Relaxed crystal structures

AgBS2 (I-42d), relaxed in r2SCAN+rVV10:
{"group": "I-42d", "cell": {"a": 5.484, "c": 8.482}, "sites": [["Ag", "4a", 0, 0, 0], ["B", "4b", 0, 0, 0.5], ["S", "8d", 0.3389, 0.25, 0.125]]}

AgScS2 (I41md), relaxed in r2SCAN+rVV10:
{"group": "I4_1md", "cell": {"a": 5.194, "c": 11.488}, "sites": [["Ag", "4a", 0, 0, 0.025], ["Sc", "4a", 0, 0, 0.4887], ["S", "4a", 0, 0, 0.2635], ["S", "4a", 0, 0, 0.7101]]}

LiAgB2S4 (I-4), relaxed in r2SCAN:
{"group": "I-4", "cell": {"a": 5.432, "c": 8.418}, "sites": [["Ag", "2a", 0, 0, 0], ["Li", "2c", 0, 0.5, 0.25], ["B", "2b", 0, 0, 0.5], ["B", "2d", 0, 0.5, 0.75], ["S", "8g", 0.3316, 0.2555, 0.1293]]}

LuAgMg2S4 (Cmmm), relaxed in r2SCAN+rVV10:
{"group": "Cmmm", "cell": {"a": 10.709, "b": 7.517, "c": 3.802}, "sites": [["Ag", "2a", 0, 0, 0], ["Lu", "2b", 0.5, 0, 0], ["Mg", "4f", 0.25, 0.25, 0.5], ["S", "4g", 0.253, 0, 0], ["S", "4j", 0, 0.2564, 0.5]]}

LiAgSc2S4 (Imma), relaxed in r2SCAN:
{"group": "Imma", "cell": {"a": 7.516, "b": 7.525, "c": 10.618}, "sites": [["Ag", "4a", 0, 0, 0], ["Sc", "4b", 0, 0, 0.5], ["Li", "4c", 0.25, 0.25, 0.25], ["Sc", "4d", 0.25, 0.25, 0.75], ["S", "8h", 0, 0.9904, 0.2572], ["S", "8i", 0.2646, 0.25, 0.9957]]}

AgCuB2S4 (I-4), relaxed in r2SCAN+rVV10:
{"group": "I-4", "cell": {"a": 5.211, "c": 8.836}, "sites": [["Ag", "2a", 0, 0, 0], ["Cu", "2c", 0, 0.5, 0.25], ["B", "2b", 0, 0, 0.5], ["B", "2d", 0, 0.5, 0.75], ["S", "8g", 0.321, 0.2617, 0.1313]]}

AgBS2 (Ima2), relaxed in r2SCAN+rVV10:
{"group": "Ima2", "cell": {"a": 5.236, "b": 8.054, "c": 6.507}, "sites": [["Ag", "4b", 0.25, 0.065, 0], ["B", "4a", 0, 0, 0.4707], ["S", "4b", 0.25, 0.1235, 0.6279], ["S", "4b", 0.25, 0.6207, 0.8111]]}

AgBS2 (R3c), relaxed in r2SCAN+rVV10:
{"group": "R3c", "cell": {"a": 14.479, "c": 7.22}, "sites": [["Ag", "18b", 0.4103, 1.0228, 0.27], ["B", "18b", 0.0984, -0.0371, 0.2198], ["S", "18b", 0.1927, -0.0815, 0.1912], ["S", "18b", 0.8954, 0.0395, 0.2258]]}
